Relaxed structures: Pm-3m ZrIr3(111) on P3121 GaAsO4(0001)

3 cells of ZrIr3(111) on 4 of GaAsO4(0001), with [1-21] along [11-20]; the film is strained by +2.0% and +2.0% in the plane and −0.7% along its normal. The learned potential PET-MAD placed the film on the substrate, for up to three pairs of terminations. DFT then relaxed up to 6 Å on each side of the interface, with the rest of the substrate held and the rest of the film rigid, and the same atoms of each slab alone.

The interface (20 As, 20 Ga, 54 Ir, 80 O and 18 Zr atoms), relaxed in r2SCAN+rVV10:
192
Lattice="9.8516 0 0 -4.9258 8.5318 0 0 0 44.8" pbc="T T F"
O 6.333 0.177 6.838
O 3.401 0.29 6.939
O -1.092 4.409 6.859
O 5.836 4.568 6.93
Ga 4.884 1.26 7.303
Ga -2.513 5.527 7.348
O 3.99 2.813 7.513
O -3.388 7.112 7.486
As 4.757 4.162 8.188
As -2.621 8.44 8.173
O 7.692 2.402 8.365
As -1.06 3.639 8.416
O 0.313 6.69 8.368
As 1.414 7.931 8.404
O 1.197 1.102 8.576
O 3.653 5.365 8.567
O 5.53 0.827 9.095
O -1.85 5.084 9.123
O 0.428 3.595 9.22
O 2.881 7.892 9.234
O 5.507 3.789 9.636
O -1.879 8.075 9.631
Ga 1.314 2.188 10.084
Ga 6.362 2.224 10.091
Ga -1.047 6.506 10.092
Ga 3.776 6.475 10.065
O 3.01 2.49 10.721
O 5.469 6.767 10.729
O 7.967 2.643 10.848
O 0.563 6.897 10.846
O 0.49 1.626 11.627
O 2.954 5.91 11.61
O 5.454 1.761 11.695
O -1.933 6.029 11.693
As -1.092 1.891 12.11
As 3.834 1.891 12.11
As -3.555 6.157 12.11
As 1.371 6.157 12.11
O 3.218 0.372 12.524
O 8.143 0.372 12.524
O 0.755 4.638 12.524
O 5.681 4.638 12.524
O -1.329 2.879 13.467
O 3.597 2.879 13.467
O -3.792 7.145 13.467
O 1.134 7.145 13.467
Ga 2.199 0 14.014
Ga 7.125 0 14.014
Ga -0.264 4.266 14.014
Ga 4.662 4.266 14.014
O 1.134 1.387 14.561
O 6.06 1.387 14.561
O -1.329 5.652 14.561
O 3.597 5.652 14.561
O 0.755 3.894 15.505
O 5.681 3.894 15.505
O -1.708 8.16 15.505
O 3.218 8.16 15.505
As 1.371 2.375 15.918
As 6.297 2.375 15.918
As -1.092 6.641 15.918
As 3.834 6.641 15.918
O 2.995 2.601 16.331
O 7.921 2.601 16.331
O 0.532 6.867 16.331
O 5.458 6.867 16.331
O 0.634 1.676 17.275
O 5.559 1.676 17.275
O -1.829 5.941 17.275
O 3.097 5.941 17.275
Ga -1.099 1.904 17.822
Ga 3.826 1.904 17.822
Ga -3.562 6.17 17.822
Ga 1.363 6.17 17.822
O 3.158 0.289 18.369
O 8.084 0.289 18.369
O 0.695 4.555 18.369
O 5.621 4.555 18.369
O -1.287 2.972 19.312
O 3.639 2.972 19.312
O -3.75 7.238 19.312
O 1.176 7.238 19.312
As 2.184 0 19.726
As 7.11 0 19.726
As -0.279 4.266 19.726
As 4.647 4.266 19.726
O -1.269 5.561 20.145
O 3.639 5.551 20.106
O 1.175 1.267 20.194
O 6.09 1.242 20.25
O -1.749 8.235 21.042
O 3.241 8.238 21.014
O 0.668 3.974 21.082
O 5.641 3.958 21.052
Ga 3.978 6.661 21.509
Ga -0.961 6.69 21.56
Ga 1.371 2.384 21.654
Ga 6.253 2.358 21.73
O 0.779 6.993 22.005
O 3.114 2.624 22.136
O 5.716 6.686 22.062
O 8.017 2.29 22.207
O -1.824 5.953 23.084
O 3.188 6.093 23.057
O 0.593 1.892 23.243
O 5.441 2.288 23.394
As 1.579 6.421 23.387
O 3.639 0.32 23.569
As 3.779 2.004 23.566
As -3.492 6.299 23.562
As -1.045 1.989 23.673
O 0.871 4.957 23.838
O 5.927 5.003 24.512
O -3.496 7.696 24.519
O 8.462 0.674 24.626
O -1.374 3.391 24.609
O 1.413 7.587 24.565
Ga -0.751 5.173 24.722
O 2.995 2.719 24.903
Ga -1.61 7.953 25.164
Zr 1.472 7.796 26.617
Zr 1.514 2.161 26.665
Zr 6.309 4.942 26.666
Ir 8.843 0.685 26.8
Ir -1.01 3.481 26.826
Ir -0.989 6.285 26.806
Ir -3.638 7.781 26.812
Ir 4.032 0.851 26.94
Ir 6.376 2.086 26.91
Ir 3.924 3.505 26.877
Ir 1.493 4.998 26.851
Ir 3.858 6.356 26.873
Ir 0.621 0.734 28.956
Ir 5.601 0.655 29.048
Ir 3.004 2.143 29.028
Zr 8.021 2.117 29.039
Ir 0.603 3.496 28.97
Ir 5.543 3.588 29.009
Ir -1.882 4.949 28.995
Ir 0.629 6.435 28.996
Ir 5.583 6.352 28.984
Zr -1.866 7.818 29.013
Ir 3.07 7.825 28.999
Zr 3.066 4.978 29.051
Ir 2.259 0.698 31.262
Ir 7.193 0.684 31.279
Ir -0.2 2.118 31.267
Zr 4.731 2.115 31.282
Ir 2.255 3.536 31.279
Ir 7.187 3.538 31.278
Zr -0.206 4.958 31.257
Ir 4.732 4.96 31.271
Ir -2.668 6.382 31.261
Ir 2.261 6.386 31.277
Ir -0.201 7.798 31.262
Zr 4.727 7.803 31.262
Ir 3.901 0.696 33.522
Ir 8.827 0.696 33.522
Zr 1.439 2.118 33.522
Ir 6.364 2.118 33.522
Ir -1.024 3.54 33.522
Ir 3.901 3.54 33.522
Ir 1.439 4.962 33.522
Zr 6.364 4.962 33.522
Ir -1.024 6.384 33.522
Ir 3.901 6.384 33.522
Ir -3.487 7.806 33.522
Zr 1.439 7.806 33.522
Ir 0.615 0.69 35.789
Ir 5.537 0.707 35.789
Ir 3.088 2.119 35.789
Zr 8.007 2.114 35.805
Ir 5.54 3.534 35.789
Ir 0.611 3.551 35.789
Ir -1.838 4.963 35.789
Zr 3.081 4.958 35.805
Ir 0.615 6.378 35.789
Ir 5.537 6.395 35.789
Zr -1.845 7.801 35.805
Ir 3.088 7.806 35.789
Ir 2.257 0.698 37.975
Ir 7.18 0.7 37.975
Ir -0.2 2.123 37.974
Zr 4.719 2.124 37.966
Ir 2.254 3.544 37.975
Ir 7.183 3.542 37.975
Zr -0.207 4.968 37.966
Ir 4.725 4.967 37.974
Ir -2.672 6.388 37.975
Ir 2.257 6.386 37.975
Ir -0.2 7.811 37.974
Zr 4.719 7.812 37.966

The strained slab of Pm-3m ZrIr3(111) alone (54 Ir and 18 Zr atoms), relaxed in r2SCAN+rVV10:
72
Lattice="9.8516 0 0 -4.9258 8.5318 0 0 0 25.6" pbc="T T F"
Zr 1.431 2.138 7.196
Zr 6.357 4.982 7.196
Zr 1.431 7.826 7.196
Ir 3.871 0.678 7.251
Ir 8.814 0.716 7.254
Ir 6.356 2.134 7.254
Ir -1.054 3.522 7.251
Ir 3.889 3.559 7.254
Ir 1.431 4.978 7.254
Ir -1.037 6.403 7.254
Ir 3.871 6.366 7.251
Ir -3.495 7.822 7.254
Ir 0.615 0.727 9.405
Ir 5.543 0.675 9.404
Ir 3.032 2.125 9.404
Zr 7.989 2.124 9.433
Ir 0.617 3.519 9.404
Ir 5.541 3.571 9.405
Ir -1.894 4.969 9.404
Zr 3.063 4.968 9.433
Ir 0.615 6.415 9.405
Ir 5.543 6.363 9.404
Zr -1.863 7.812 9.433
Ir 3.032 7.813 9.404
Ir 2.236 0.703 11.672
Ir 7.163 0.694 11.675
Ir -0.217 2.118 11.672
Zr 4.702 2.118 11.681
Ir 2.238 3.538 11.675
Ir 7.161 3.546 11.672
Zr -0.224 4.962 11.681
Ir 4.709 4.962 11.672
Ir -2.688 6.382 11.675
Ir 2.235 6.39 11.672
Ir -0.217 7.806 11.672
Zr 4.702 7.806 11.681
Ir 3.882 0.698 13.927
Ir 8.808 0.698 13.927
Zr 1.419 2.12 13.927
Ir 6.345 2.12 13.927
Ir -1.044 3.542 13.927
Ir 3.882 3.542 13.927
Ir 1.419 4.964 13.927
Zr 6.345 4.964 13.927
Ir -1.044 6.386 13.927
Ir 3.882 6.386 13.927
Ir -3.507 7.808 13.927
Zr 1.419 7.808 13.927
Ir 0.595 0.692 16.195
Ir 5.517 0.709 16.195
Ir 3.068 2.121 16.195
Zr 7.987 2.116 16.211
Ir 5.521 3.536 16.195
Ir 0.591 3.553 16.195
Ir -1.858 4.965 16.195
Zr 3.061 4.96 16.211
Ir 0.595 6.38 16.195
Ir 5.517 6.397 16.195
Zr -1.865 7.804 16.211
Ir 3.068 7.809 16.195
Ir 2.238 0.701 18.38
Ir 7.16 0.702 18.381
Ir -0.22 2.126 18.38
Zr 4.699 2.127 18.372
Ir 2.234 3.546 18.381
Ir 7.163 3.544 18.38
Zr -0.226 4.971 18.372
Ir 4.706 4.97 18.38
Ir -2.692 6.39 18.381
Ir 2.238 6.388 18.38
Ir -0.22 7.814 18.38
Zr 4.699 7.814 18.372
